Relaxed point defects in Li11Ti24N36 (Cmmm)

Each is one defect in a periodic cell, named by the atoms that it adds and removes. Nearby atoms may have rearranged, and its site needn't be the most stable one. Unless it was free, the lattice is the bulk crystal's, which may come from another functional.

One interstitial H atom (HLi11N36Ti24), relaxed in r2SCAN with the lattice free:
72
Lattice="0 -8.2135 0 0 0 -9.1174 8.9501 12.3202 0" pbc="T T T"
Ti 1.479 2.008 -7.651
Ti 7.493 6.114 -7.651
Ti 1.556 -2.061 -7.587
Ti 4.469 2.045 -7.646
Ti 7.416 2.046 -7.587
Ti 4.503 6.151 -7.646
N 1.498 -4.096 -7.435
N 1.525 -0.012 -7.393
N 4.492 -0.012 -7.421
N 4.48 4.095 -7.421
N 7.447 4.094 -7.393
N 7.474 8.224 -7.435
N 0.011 -6.177 -6.274
N 3 -2.062 -6.252
N 2.992 2.047 -6.261
N 5.972 2.045 -6.252
N 5.98 6.154 -6.261
N 0.011 -2.062 -6.242
Ti 0.011 -4.102 -6.054
Ti 0.011 -0.02 -6.048
Ti 2.999 0.004 -6.037
Ti 2.992 4.075 -6.046
Ti 5.973 4.111 -6.037
Ti 5.979 8.182 -6.046
N 1.498 -4.125 -4.563
Li 1.496 -2.064 -4.563
Li 4.466 -2.063 -4.563
N 1.509 -0.004 -4.563
N 4.501 -0.006 -4.563
Li 1.494 2.043 -4.563
Li 4.506 2.044 -4.563
N 4.471 4.101 -4.563
N 7.463 4.102 -4.563
Li 7.478 6.15 -4.563
N 7.473 8.195 -4.563
Li 7.476 10.256 -4.563
Ti 0.011 -4.102 -3.071
Ti 0.011 -0.02 -3.077
Ti 2.999 0.004 -3.089
Ti 2.992 4.075 -3.079
Ti 5.973 4.111 -3.089
Ti 5.979 8.182 -3.079
N 0.011 -6.177 -2.852
N 0.011 -2.062 -2.883
N 3 -2.062 -2.873
N 2.992 2.047 -2.865
N 5.972 2.045 -2.873
N 5.98 6.154 -2.865
N 1.498 -4.096 -1.69
N 1.525 -0.012 -1.733
N 4.492 -0.012 -1.704
N 4.48 4.095 -1.704
N 7.447 4.094 -1.733
N 7.474 8.224 -1.69
Ti 1.556 -2.061 -1.539
Ti 1.479 2.008 -1.474
Ti 4.469 2.045 -1.48
Ti 7.416 2.046 -1.539
Ti 7.493 6.114 -1.474
Ti 4.503 6.151 -1.48
N 0.011 -6.142 -0.004
Li 0.011 -4.077 -0.004
N 3.006 -2.059 -0.004
N 0.011 -1.955 -0.004
H 0.011 -0.925 -0.004
Li 2.971 -0.018 -0.004
N 2.993 2.034 -0.004
N 5.966 2.048 -0.004
Li 2.978 4.1 -0.004
Li 6 4.089 -0.004
N 5.978 6.14 -0.004
Li 5.994 8.207 -0.004
